Relaxed structures from a DFT study of interstitial H in amorphous In-Ga-Zn oxide (In:Ga:Zn = 2:2:1)

They can include metastable forms and reference structures, such as a clean host or a free molecule. Learned potentials proposed many of the starting structures, and made any amorphous part.

A periodic cell (Ga28HIn28O98Zn14, charge -1), relaxed in HSE06:
169
Lattice="13.0712 0 0 0 13.0712 0 0 0 13.0712" pbc="T T T"
O 12.685 6.247 0.112
O 7.323 12.652 0.143
O 1.258 3.904 0.173
Ga 1.491 5.788 0.336
O 7.756 7.243 0.392
Ga 11.117 10.419 0.367
O 1.429 12.014 0.439
Ga 7.362 5.442 0.471
O 3.425 5.499 0.465
O 8.77 4.221 0.611
In 10.826 5.118 0.588
In 10.996 1.012 0.94
O 7.217 10.124 0.857
In 6.127 8.418 1.097
O 12.47 9.371 1.075
O 10.262 11.908 1.064
O 6.5 1.976 1.24
O 11.466 3.265 1.245
O 4.426 9.976 1.249
Ga 1.071 10.365 1.182
O 4.341 0.04 1.339
In 5.794 11.609 1.329
O 3.926 3.073 1.351
Zn 4.564 4.895 1.901
Ga 4.853 1.679 2.005
In 12.616 7.562 2.021
O 6.502 5.188 2.082
In 8.143 2.864 2.233
O 1.205 6.344 2.169
O 10.866 6.489 2.236
O 9.383 1.268 2.289
In 8.79 12.334 2.486
O 2.067 9.619 2.596
O 12.206 1.063 2.705
O 0.098 11.26 2.745
In 12.737 3.085 2.753
O 5.232 8.104 2.917
Ga 3.901 9.495 3.028
O 6.865 12.091 3.089
O 1.53 3.581 3.324
Ga 1.976 5.385 3.52
Ga 0.263 12.891 3.456
O 3.767 5.485 3.557
O 4.439 1.563 3.79
O 9.359 4.474 3.768
Ga 10.017 6.235 3.805
O 1.94 0.438 3.856
Ga 0.871 10.058 3.949
O 7.035 3.06 3.981
O 12.788 8.63 4.035
O 4.573 11.058 4.025
In 7.228 5.131 4.072
Zn 2.642 2.27 4.186
O 8.382 6.968 4.21
O 9.941 12.161 4.178
Zn 3.735 12.796 4.152
Zn 10.917 0.725 4.46
O 11.993 3.599 4.615
In 4.516 7.068 4.648
O 3.374 8.746 4.728
Ga 6.306 11.486 4.856
Zn 5.982 1.855 5.068
O 12.61 0.068 5.168
Ga 10.239 3.592 5.189
O 1.376 5.616 5.208
O 11.062 6.769 5.201
O 7.711 10.333 5.266
O 5.87 5.701 5.435
O 1.422 10.943 5.401
O 9.774 1.875 5.472
Ga 11.776 8.45 5.532
Zn 0.502 3.803 5.716
O 6.225 0.052 5.772
In 8.489 8.304 5.795
O 10.266 9.436 5.84
In 9.39 11.347 5.939
In 3.364 10.393 6.029
In 1.349 0.021 6.13
O 1.914 2.372 6.083
O 3.39 12.644 6.194
O 6.552 8.087 6.473
O 4.926 2.597 6.608
O 9.952 4.587 6.698
O 5.381 10.792 6.727
O 4.003 6.928 6.962
In 2.02 5.955 7.073
Ga 5.814 6.524 7.125
In 11.317 6.109 7.205
O 12.442 7.939 7.226
O 13.067 4.852 7.303
Ga 3.245 2.731 7.373
In 9.544 1.573 7.527
Ga 6.32 9.529 7.617
O 9.316 12.56 7.564
In 4.996 12.874 7.553
Zn 6.115 3.578 7.689
O 9.198 7.186 7.734
O 2.672 9.733 7.82
O 11.591 2.037 7.911
O 7.973 2.908 7.854
O 2.798 4.331 8.143
O 6.666 5.391 8.195
O 8.053 9.913 8.165
O 0.972 13.013 8.164
In 8.741 4.996 8.39
Ga 12.543 0.747 8.813
O 3.488 1.547 8.772
In 3.52 8.164 8.839
In 12.41 3.738 8.902
O 1.873 6.905 8.864
Ga 12.485 8.764 8.884
O 5.536 8.556 8.97
Ga 9.069 8.562 9.013
Zn 8.123 11.743 9.001
O 6.553 13.005 9.081
O 10.991 5.351 9.171
O 4.055 11.915 9.23
O 10.72 9.26 9.32
O 0.111 10.377 9.26
In 2.083 11.045 9.334
Zn 7.285 1.722 9.47
O 5.803 3.107 9.608
O 9.308 1.641 9.728
Zn 1.987 1.004 9.811
O 0.303 2.072 9.918
O 11.64 12.85 10.023
In 2.406 5.245 10.082
H 4.198 6.484 10.238
Zn 11.423 10.88 10.197
O 8.364 4.621 10.396
Zn 4.266 2.244 10.482
O 0.424 4.653 10.475
O 12.857 7.897 10.517
O 8.178 8.213 10.623
O 2.785 9.254 10.571
O 9.272 11.747 10.647
Ga 5.328 12.065 10.559
Zn 6.271 8.821 10.737
Ga 10.057 0.321 10.764
Ga 6.636 4.136 10.848
O 6.657 10.77 10.779
O 1.644 12.48 10.879
In 11.96 6.062 11.047
O 3.654 4.015 11.212
Ga 1.381 8.295 11.371
O 5.193 0.689 11.52
In 9.384 3.145 11.487
O 7.359 2.486 11.615
O 11.272 3.959 11.708
O 2.004 6.623 11.781
In 0.042 2.89 11.913
O 2.609 1.758 11.98
Zn 4.354 6.282 11.98
O 4.267 11.325 12.041
O 10.204 6.479 12.146
O 12.089 11.131 12.051
Ga 0.249 12.477 12.107
O 6.124 5.224 12.197
Ga 9.045 7.842 12.227
O 9.862 1.27 12.306
O 5.044 8.266 12.271
In 8.171 10.975 12.255
Ga 3.688 9.624 12.461
Ga 6.634 1.168 12.641
O 12.67 1.013 12.701
O 9.7 9.51 12.682
In 3.143 12.961 12.668
Ga 3.03 3.434 12.869
O 1.897 9.232 12.934
